Relaxed point defects in Ba2Nb5O9 (P4/mmm)

Each is one defect in a periodic cell, named by the atoms that it adds and removes. Nearby atoms may have rearranged, and its site needn't be the most stable one. Unless it was free, the lattice is the bulk crystal's, which may come from another functional.

One O vacancy (Ba10Nb25O44), relaxed in r2SCAN:
79
Lattice="-4.179 -8.3581 0 -8.3581 4.179 0 4.179 -4.179 -12.2461" pbc="T T T"
Nb -4.185 -8.355 -10.265
Nb -0.002 -8.364 -10.264
Nb -4.177 -4.173 -10.264
Nb 0.006 -4.181 -10.262
Nb -4.179 0.001 -10.231
O -6.274 -8.358 -10.131
O -2.092 -8.357 -10.143
O -8.358 -6.273 -10.131
O -4.179 -6.266 -10.145
O -0.001 -6.27 -10.14
O -6.269 -4.179 -10.142
O -2.088 -4.18 -10.14
O 2.095 -4.179 -10.126
O -4.179 -2.084 -10.129
O 0 -2.089 -10.137
Ba -2.101 -10.437 -8.197
Ba -6.26 -6.258 -8.196
Ba -2.09 -6.269 -8.205
Ba -6.279 -2.101 -8.196
Ba -2.08 -2.098 -8.196
O -4.171 -8.344 -8.101
O -8.371 -4.172 -8.099
O -4.167 -4.186 -8.099
O -0.007 -4.192 -8.097
O -8.36 -6.311 -6.174
O -4.18 -2.047 -6.173
O -6.225 0 -6.174
O -2.131 0 -6.174
Nb -4.169 -8.357 -6.14
O -2.095 -8.358 -6.122
O -4.18 -6.263 -6.122
Nb -8.36 -4.168 -6.138
O -6.269 -4.18 -6.133
Nb -4.179 -4.191 -6.138
O -2.084 -4.179 -6.12
Nb -0.013 -4.18 -6.138
O -8.359 -2.096 -6.12
O -0.001 -2.089 -6.134
Nb -4.181 0 -6.077
O -4.207 -8.359 -4.172
O -8.358 -4.208 -4.167
O -4.181 -4.151 -4.168
O 0.03 -4.177 -4.168
Ba -6.259 -6.257 -4.065
Ba -2.09 -6.268 -4.069
Ba -6.279 -2.102 -4.063
Ba -2.078 -2.099 -4.065
O -4.174 -0.001 -4.145
Ba -6.281 2.1 -4.065
O -8.359 -6.27 -2.118
O -4.18 -6.266 -2.128
O -10.45 -4.179 -2.128
O -6.269 -4.179 -2.126
O -2.087 -4.178 -2.128
O -8.358 -2.091 -2.129
O -4.177 -2.088 -2.119
O 0 -2.089 -2.125
O -6.266 0 -2.12
O -2.091 0.001 -2.117
Nb -4.184 -8.356 -2.007
Nb -8.361 -4.184 -2.004
Nb -4.177 -4.175 -2.003
Nb -8.353 0 -2.003
Nb -4.177 0 -1.991
Nb -8.358 -6.265 -0.003
O -6.268 -6.269 -0.009
Nb -4.18 -6.272 -0.01
Nb -10.452 -4.178 -0.01
Nb -6.268 -4.179 -0.009
Nb -2.089 -4.179 -0.01
O -10.448 -2.089 -0.014
Nb -8.358 -2.091 -0.011
O -6.269 -2.09 -0.011
Nb -4.179 -2.092 -0.004
O -2.089 -2.089 -0.009
Nb -6.273 0 -0.004
Nb -2.083 -0.001 -0.003
Nb -8.358 2.093 -0.008
O -6.269 2.09 -0.009
